Relaxed structures: amorphous Hf62Si27Zr11 oxide

A learned potential made each cell by melting and quenching, and DFT then relaxed it at 0 K.

A cell of the glass, with its volume free (Hf21O68Si9Zr4), relaxed in r2SCAN+rVV10:
102
Lattice="10.8771 0 0 0 10.8771 0 0 0 10.8771" pbc="T T T"
O 7.099 9.636 0.294
Hf 0.536 3.438 0.402
O 5.27 7.593 0.375
O 0.592 5.579 0.594
Hf 0.146 0.418 0.664
Si 5.611 9.16 0.741
O 1.974 10.231 0.807
Hf 8.289 2.488 1.099
Zr 4.503 3.245 1.154
O 2.475 3.749 1.233
Hf 6.324 6.023 1.306
O 2.707 7.79 1.329
Hf 8.621 8.859 1.328
O 6.56 3.66 1.37
O 4.468 5.327 1.38
O 9.301 6.874 1.385
O 9.551 4.045 1.467
O 9.016 0.467 1.582
O 10.593 9.453 1.559
O 3.523 1.377 1.759
Hf 2.427 5.821 1.835
O 0.559 1.942 2.017
O 7.09 7.719 2.122
O 5.149 9.77 2.175
Hf 1.448 8.878 2.405
Hf 10.246 5.685 2.737
O 0.77 7.106 2.838
O 1.038 4.604 2.99
O 7.935 2.186 3.082
Hf 4.048 0.149 3.247
O 4.598 3.223 3.208
O 6.898 5.44 3.243
Zr 1.925 2.78 3.257
O 8.445 9.36 3.388
O 3.225 6.014 3.589
Hf 9.103 0.334 3.673
Hf 6.509 3.559 3.7
O 2.59 9.659 3.845
Hf 7.334 7.571 4.214
O 5.541 0.871 4.303
O 9.212 6.335 4.318
O 5.392 7.382 4.309
O 0.022 10.678 4.323
O 2.638 1.248 4.356
O 0.279 2.755 4.619
Si 4.161 6.484 4.785
O 8.099 0.846 5.405
O 7.463 3.462 5.505
O 4.696 5.045 5.496
Hf 1.654 10.71 5.524
O 6.952 9.249 5.585
O 2.427 3.641 5.68
O 0.589 6.705 5.901
O 3.303 7.311 5.854
Hf 6.05 0.066 5.991
Si 0.981 2.87 6.05
O 7.611 6.9 6.138
O 3.927 10.383 6.208
Si 7.957 2.199 6.342
Hf 9.604 6.335 6.39
Si 3.752 4.17 6.487
O 1.184 1.411 6.702
O 1.134 9.286 6.938
O 0.245 3.988 7.029
Hf 1.901 7.384 7.182
O 9.486 8.173 7.15
O 6.719 1.592 7.316
O 4.434 2.964 7.279
O 9.178 2.28 7.386
Hf 7.42 8.523 7.459
O 3.215 5.279 7.655
Si 4.106 9.884 7.782
O 5.758 9.903 7.842
O 3.631 8.396 8.225
O 8.506 10.194 8.228
O 8.814 5.847 8.324
O 6.648 4.37 8.419
O 0.481 6.182 8.44
Si 0.469 4.568 8.511
O 6.519 7.147 8.589
Hf 10.537 9.154 8.601
O 3.331 0.123 8.654
Hf 5.71 2.716 8.85
Si 7.277 5.76 8.881
Zr 8.894 1.138 8.997
O 1.807 4.007 9.31
Si 3.204 4.903 9.265
O 1.34 8.405 9.416
O 10.255 4.184 9.629
O 10.552 10.855 9.601
O 4.446 4.096 9.84
O 7.415 2.039 10.035
O 2.974 6.216 10.118
O 9.478 8.169 10.057
Hf 3.139 8.192 10.269
Zr 9.777 6.199 10.384
O 1.536 1.718 10.535
O 4.837 1.813 10.488
O 7.595 5.724 10.527
Hf 3.205 0.637 10.586
O 4.431 9.782 10.621
O 9.878 2.029 10.726

A cell of the glass, with its volume free (Hf21O68Si9Zr4), relaxed in r2SCAN+rVV10:
102
Lattice="10.933 0 0 0 10.933 0 0 0 10.933" pbc="T T T"
O 3.96 7.904 0.144
O 6.879 10.137 0.064
O 8.186 1.246 0.217
O 2.073 3.805 0.182
O 4.327 2.374 0.389
O 9.997 3.245 0.455
O 4.5 5.032 0.45
O 6.42 7.247 0.457
Si 3.627 3.763 0.755
Si 7.988 6.961 0.795
Hf 0.774 2.191 0.942
Hf 5.38 9.047 0.896
Hf 8.788 10.349 0.929
Hf 1.539 10.137 0.994
O 0.502 8.283 1.103
O 4.667 10.918 1.121
O 10.649 0.275 1.264
Si 1.242 6.807 1.288
O 0.045 5.763 1.39
O 8.197 5.508 1.463
O 8.363 8.321 1.704
O 2.173 1.027 1.835
O 6.147 1.883 2.127
Hf 9.726 4.465 2.248
O 2.47 6.534 2.279
Hf 4.057 1.435 2.395
O 3.503 3.527 2.404
O 2.718 9.313 2.405
O 0.576 3.263 2.642
O 5.597 8.677 2.839
O 8.028 10.652 2.799
O 9.222 2.644 3.409
Hf 7.516 1.64 3.502
Hf 3.71 8.036 3.536
Hf 3.096 5.079 3.736
O 4.782 6.204 3.667
Hf 7.621 8.66 3.739
O 9.846 5.387 3.948
O 7.472 6.605 4.08
O 3.515 1.019 4.253
O 9.334 8.037 4.525
Hf 0.257 2.584 4.569
O 0.529 0.468 4.707
O 6.717 3.231 4.807
O 1.752 3.966 4.802
O 2.468 6.804 4.789
Si 9.089 6.447 4.938
O 6.503 0.893 5.059
O 3.814 9.283 5.122
Zr 6.207 5.349 5.162
O 4.255 4.316 5.25
O 9.125 10.506 5.357
O 6.675 8.961 5.51
O 0.918 9.145 5.511
Hf 2.522 10.86 5.482
Si 10.678 10.279 5.647
O 10.199 3.232 6.075
O 8.275 5.515 6.105
Si 6.312 2.34 6.181
O 10.411 6.525 6.153
O 1.698 1.9 6.259
Hf 1.349 7.242 6.395
Zr 2.877 3.574 6.496
O 5.496 6.567 6.467
Zr 7.42 10.589 6.532
O 4.71 1.91 6.721
Hf 4.952 8.388 6.783
O 6.173 3.824 7.103
O 7.374 1.595 7.213
Hf 10.002 4.809 7.233
O 1.562 5.175 7.158
O 2.999 8.125 7.2
O 5.463 10.366 7.263
O 0.013 10.611 7.325
O 2.97 0.173 7.53
Si 4.52 0.646 7.804
O 8.5 9.779 8.006
O 0.838 7.958 8.344
Hf 1.121 1.597 8.359
O 8.507 4.049 8.389
O 2.583 3.084 8.47
Si 6.878 4.059 8.541
Si 9.841 10.376 8.599
O 0.053 3.281 8.736
O 4.926 8.128 8.807
O 9.895 1.025 8.954
O 10.689 5.71 9.028
O 3.33 5.928 9.041
O 6.485 5.482 9.081
Hf 2.83 8.065 9.245
O 4.985 0.879 9.29
Hf 1.611 4.825 9.264
O 6.85 2.905 9.736
Zr 9.024 2.614 9.797
Hf 10.672 7.522 9.977
O 10.094 9.591 10.006
Hf 5.079 6.378 10.058
O 1.366 1.17 10.228
O 2.161 9.642 10.176
O 8.805 7.132 10.361
O 1.597 6.667 10.586
Hf 6.056 1.229 10.914

A cell of the glass, with its volume free (Hf21O66Si9Zr3), relaxed in r2SCAN+rVV10:
99
Lattice="10.6451 0 0 0 10.6451 0 0 0 10.6451" pbc="T T T"
Hf 9.811 6.426 0.14
O 4.961 8.197 0.085
O 8.912 4.566 0.509
O 1.221 8.181 0.542
Si 9.404 2.989 0.692
O 5.253 3.206 0.716
O 0.672 10.595 0.682
Si 10.429 9.18 0.827
O 6.556 10.255 0.884
O 2.627 1.714 0.97
O 5.537 5.753 0.994
O 7.906 6.896 0.991
O 3.192 6.896 1.22
Si 4.782 7.1 1.317
O 0.673 5.611 1.411
O 0.151 2.918 1.474
O 3.35 9.546 1.624
O 9.067 9.852 1.583
O 8.139 2.562 1.651
Hf 7.177 4.957 1.658
O 10.103 7.767 1.864
Hf 1.991 0.311 2.272
Hf 7.901 0.688 2.381
Zr 5.072 10.069 2.433
Hf 1.592 7.27 2.465
Hf 4.587 2.881 2.595
O 5.346 7.813 2.692
Hf 8.199 8.008 2.652
O 6.021 1.286 2.9
Hf 0.881 4.124 2.857
O 2.96 4.097 2.878
O 3.695 1.058 3.199
O 6.128 4.175 3.215
O 7.815 6.054 3.315
O 1.147 9.185 3.261
O 7.06 9.582 3.354
O 1.01 1.127 3.757
O 0.616 6.05 3.836
O 3.145 6.649 4.003
O 8.912 0.436 4.115
O 10.049 3.408 4.118
O 9.28 8.377 4.364
O 4.361 9.69 4.437
O 4.442 3.011 4.777
Hf 4.68 7.774 4.824
Hf 0.063 10.353 4.757
O 1.658 3.65 5.02
Hf 3.35 4.706 4.956
Zr 7.092 5.078 5.025
Hf 4.514 1.014 5.167
Hf 10.329 6.941 5.333
Si 0.232 2.99 5.438
Hf 7.664 9.826 5.405
O 5.139 5.749 5.548
O 6.568 8.124 5.545
O 9.072 5.442 5.605
O 6.304 0.54 5.671
O 7.312 3.271 5.721
O 0.982 8.672 5.987
O 0.19 1.477 6.074
O 9.443 9.895 6.39
O 3.556 7.773 6.572
O 1.235 6.286 6.686
O 10.516 3.743 6.906
O 3.702 0.89 6.966
O 3.307 4.66 7.044
Si 1.973 7.734 6.958
O 7.12 5.904 7.118
Si 7.335 2.524 7.157
O 9.248 7.334 7.186
O 8.275 1.231 7.324
O 5.81 2.338 7.618
Hf 9.188 5.185 7.691
Hf 4.86 5.946 7.772
Si 7.604 7.304 8.021
Hf 10.028 1.989 8.076
Zr 10.151 9.14 8.098
Si 4.74 1.255 8.153
O 8.207 3.528 8.157
O 1.45 8.292 8.413
O 7.908 8.953 8.385
Hf 1.897 4.687 8.547
O 5.995 7.559 8.506
O 0.273 0.255 8.647
O 1.318 2.715 8.741
O 5.544 10.633 8.727
O 3.245 6.568 8.889
O 5.299 4.524 9.04
O 0.093 5.473 9.121
O 8.331 6.367 9.206
O 3.967 2.097 9.325
O 2.985 10.138 9.533
Hf 6.395 9.294 9.752
Hf 1.92 1.101 9.89
O 9.498 2.117 10.015
Si 4.407 3.591 10.028
Hf 2.872 8.254 10.08
O 9.761 8.546 10.084
O 2.95 4.267 10.166

A cell of the glass, with its volume free (Hf20O66Si9Zr4), relaxed in r2SCAN+rVV10:
99
Lattice="10.9658 0 0 0 10.9658 0 0 0 10.9658" pbc="T T T"
Hf 2.356 3.301 0.093
Hf 7.58 5.416 0.211
O 4.029 4.427 0.258
O 0.951 4.786 0.257
O 2.116 10.187 0.397
O 5.498 1.705 0.481
O 5.66 6.271 0.522
O 1.17 1.773 0.64
O 9.807 2.98 0.657
Si 10.395 4.486 0.766
O 10.154 10.808 0.858
O 7.537 9.785 1.138
O 7.974 7.179 1.241
O 3.002 7.262 1.261
Hf 1.456 8.52 1.386
O 7.076 4.034 1.62
Si 8.86 10.571 1.719
O 3.258 2.488 1.758
Hf 5.101 3.325 1.937
O 5.639 8.418 1.908
Hf 5.795 0.142 2.037
Zr 2.242 0.703 2.119
O 8.067 0.972 2.129
O 9.84 4.877 2.256
Hf 4.535 6.74 2.313
O 3.925 10.674 2.408
Zr 8.687 2.842 2.6
O 0.337 7.622 2.833
Hf 7.497 8.287 2.763
O 1.088 10.074 2.783
O 9.17 9.524 2.963
O 5.556 1.832 3.1
O 4.392 4.866 3.139
O 1.538 4.924 3.235
O 10.441 2.261 3.373
Hf 10.888 5.918 3.75
O 6.513 10.086 3.771
O 6.703 6.789 3.86
O 2.23 1.405 4.114
O 3.604 7.29 4.095
O 7.793 3.006 4.303
Hf 10.867 9.242 4.283
Hf 2.771 5.271 4.726
Zr 0.298 1.485 4.987
O 9.997 7.657 5.132
O 9.572 5.18 5.173
O 10.198 10.87 5.18
O 1.607 9.418 5.345
Si 6.033 10.207 5.327
Zr 3.409 8.86 5.371
O 1.126 6.163 5.462
O 4.474 10.835 5.485
Hf 3.388 1.728 5.729
Hf 6.229 6.694 5.729
O 5.62 8.645 5.705
O 2.394 3.666 5.891
Hf 8.544 3.64 5.96
O 4.523 5.511 5.977
O 10.462 2.815 6.252
O 7.125 10.819 6.298
O 6.752 4.713 6.368
O 4.861 2.822 6.563
Hf 10.344 6.404 6.734
O 1.798 1.394 6.77
Si 5.243 4.329 6.924
O 7.68 7.295 6.941
O 3.357 7.815 7.027
O 8.095 2.399 7.646
Hf 1.076 3.261 7.623
O 9.045 4.79 7.683
O 0.575 5.183 7.941
O 0.786 7.746 7.862
Hf 7.524 0.382 8.206
Si 2.332 7.993 8.256
O 5.016 4.881 8.427
Si 8.014 7.688 8.479
O 9.583 7.275 8.563
Si 8.81 3.519 8.695
O 5.784 0.884 8.844
O 7.514 9.194 8.93
O 2.609 9.464 8.869
O 10.333 2.923 9.023
O 2.34 3.282 9.107
O 0.854 0.418 9.294
O 2.435 6.725 9.362
Hf 0.267 6.493 9.625
O 7.264 6.806 9.622
O 4.831 7.856 9.642
O 8.746 0.684 9.653
Si 2.207 10.706 9.819
O 3.417 0.866 9.931
O 7.781 3.892 9.858
Hf 4.276 5.977 9.888
Si 5.016 0.72 10.239
Hf 10.447 1.286 10.437
O 9.659 5.531 10.704
Hf 6.303 8.385 10.791
O 0.358 7.949 10.886
O 5.364 10.26 10.937

A cell of the glass, with its volume free (Hf21O68Si9Zr4), relaxed in r2SCAN+rVV10:
102
Lattice="10.8869 0 0 0 10.8869 0 0 0 10.8869" pbc="T T T"
O 5.781 3.265 0.073
Hf 1.333 4.744 0.068
Si 4.255 2.649 0.221
O 8.338 4.36 0.164
Si 8.955 9.708 0.448
O 3.121 5.951 0.514
O 1.238 1.176 0.584
Hf 0.073 7.764 0.638
O 10.508 9.889 0.903
O 5.797 5.963 1.286
O 1.769 8.626 1.333
O 5.873 10.768 1.365
O 7.704 1.802 1.53
O 0.466 3.597 1.519
O 3.303 10.634 1.549
Hf 9.355 3.061 1.557
O 4.418 8.33 1.58
O 1.012 6.173 1.715
O 3.961 2.671 1.816
O 8.097 9.696 1.806
Zr 1.325 10.612 1.95
Hf 2.89 7.135 2.178
O 9.746 7.476 2.274
Si 5.8 5.87 2.896
Hf 4.588 9.8 2.94
Hf 7.164 0.45 3.041
O 10.153 1.682 2.965
O 9.257 4.491 3.168
O 2.321 1.29 3.307
Si 3.827 2.023 3.286
O 6.25 4.406 3.364
O 4.198 6.036 3.447
O 6.831 6.983 3.441
Hf 8.176 8.466 3.429
Hf 0.887 2.662 3.544
Hf 10.631 6.01 3.475
O 4.996 0.955 3.633
O 6.373 9.545 3.756
O 0.789 9.704 3.78
O 1.271 4.584 3.874
O 1.641 7.054 3.942
O 3.234 8.907 4.086
O 8.669 10.427 4.132
O 7.694 2.016 4.16
O 3.589 3.228 4.359
Si 1.678 8.619 4.583
Hf 7.674 3.965 4.693
O 9.377 7.366 4.66
Hf 2.984 5.01 4.942
Hf 9.33 1.098 5.272
O 0.329 2.152 5.387
O 10.382 5.403 5.609
O 9.053 3.15 5.905
Si 9.224 6.488 6.029
O 6.26 3.608 6.104
O 7.754 5.747 6.061
O 1.244 8.242 6.069
O 1.81 4.211 6.494
O 7.686 0.916 6.608
O 4.069 5.377 6.567
O 9.947 10.5 6.609
Hf 10.752 3.684 6.836
O 2.007 10.471 6.992
O 9.665 7.492 7.196
O 4.522 0.672 7.343
Hf 6.014 1.999 7.304
Hf 5.924 5.419 7.336
O 5.951 7.457 7.493
Hf 0.463 9.32 7.554
Si 3.011 0.428 7.911
O 9.921 2.143 8.05
O 4.766 3.327 8.137
Hf 8.722 0.144 8.23
O 2.26 1.89 8.163
Zr 2.898 3.919 8.215
O 9.634 4.959 8.168
O 7.933 9.188 8.214
O 7.074 4.37 8.673
Si 6.681 8.26 8.698
O 7.303 1.754 8.96
O 10.638 10.732 9.022
O 2.309 5.711 9.102
Hf 9.499 6.89 9.095
Hf 8.789 3.427 9.206
O 0.805 3.648 9.23
O 0.256 8.118 9.249
O 4.896 5.749 9.36
O 2.826 10.607 9.38
O 7.38 6.893 9.473
Zr 0.665 1.528 9.657
O 5.838 9.267 9.683
O 3.445 8.047 9.829
Si 3.52 6.479 9.87
O 4.624 1.19 10.446
O 3.046 3.452 10.418
O 8.261 10.792 10.361
O 10.632 5.949 10.499
O 9.758 2.269 10.619
Hf 6.529 5.18 10.561
O 9.049 8.218 10.712
Zr 4.127 9.748 10.68
Hf 6.643 1.136 10.881

A cell of the glass, with its volume free (Hf21O66Si9Zr3), relaxed in r2SCAN+rVV10:
99
Lattice="10.9254 0 0 0 10.9254 0 0 0 10.9254" pbc="T T T"
O 9.435 5.862 0.082
O 3.923 6.472 0.164
O 6.797 6.46 0.165
Si 7.948 5.332 0.333
O 0.555 8.234 0.425
Hf 6.577 10.408 0.461
O 8.642 10.677 0.715
O 4.701 3.015 1.016
Hf 2.991 10.87 1.024
O 8.995 2.377 1.229
Hf 6.923 2.499 1.194
O 0.229 4.225 1.15
Zr 5.373 7.436 1.329
Hf 10.918 6.457 1.36
O 3.038 8.842 1.593
O 9.388 7.923 1.713
O 7.767 4.539 1.826
O 6.526 0.831 1.982
O 6.565 9.027 2.045
O 1.376 0.197 2.139
Si 4.316 2.65 2.606
Hf 9.951 3.575 2.585
O 3.734 1.117 2.671
O 1.355 7.268 2.887
O 6.635 6.592 3.012
Si 2.661 8.263 3.135
O 5.801 3.084 3.191
O 10.35 5.515 3.182
O 4.184 7.574 3.226
Hf 8.195 8.539 3.201
O 3.102 3.327 3.5
O 0.331 2.607 3.558
Hf 1.743 1.284 3.675
O 8.772 10.313 3.744
Zr 6.853 4.702 3.845
O 2.345 9.336 4.284
O 8.533 3.579 4.38
O 4.954 5.184 4.621
O 9.58 7.657 4.573
O 0.141 0.222 4.677
Hf 0.397 6.51 4.685
Hf 5.514 7.172 4.725
Si 9.481 0.01 5.016
O 2.566 6.455 4.968
O 7.11 8.347 4.987
Hf 3.206 4.463 5.337
O 2.408 0.855 5.645
O 8.634 1.259 5.564
O 1.078 4.586 5.63
O 7.085 5.899 5.574
Si 8.618 2.833 5.881
Hf 1.158 10.014 6.075
O 3.989 2.832 6.199
O 9.965 5.811 6.233
O 0.876 7.943 6.245
O 4.586 8.208 6.179
Hf 8.422 7.241 6.262
O 9.719 9.894 6.313
O 4.766 0.194 6.476
O 10.01 3.174 6.635
Si 3.602 1.353 6.663
O 7.411 3.362 6.814
Si 10.84 4.544 6.796
Hf 2.719 7.358 6.802
Si 4.492 9.641 7.079
O 3.336 5.394 7.19
O 2.857 9.472 7.208
O 0.683 0.16 7.613
O 7.855 8.804 7.552
Si 9.138 9.802 7.911
O 7.921 6.35 8.15
O 3.214 1.367 8.28
Zr 6.861 4.62 8.318
O 0.414 4.808 8.28
O 5.391 9.325 8.327
O 8.785 0.285 8.587
O 5.508 6.224 8.578
O 2.777 7.252 8.806
O 10.095 8.877 8.831
O 5.13 3.754 9.085
Hf 6.61 7.92 9.078
Hf 3.785 5.447 9.244
Hf 1.301 0.628 9.377
O 10.889 2.329 9.701
O 2.709 3.811 9.812
Hf 4.135 2.211 10.019
Hf 0.79 4.157 10.135
O 7.634 4.144 10.17
O 2.346 9.934 10.178
O 7.779 8.905 10.283
Hf 9.21 1.253 10.358
O 7.085 1.47 10.419
O 10.769 10.855 10.523
Hf 2.388 7.922 10.65
O 1.378 6.047 10.762
O 5.318 8.711 10.754
O 4.728 0.451 10.891
O 2.402 1.581 10.881
Hf 9.728 9.129 10.854
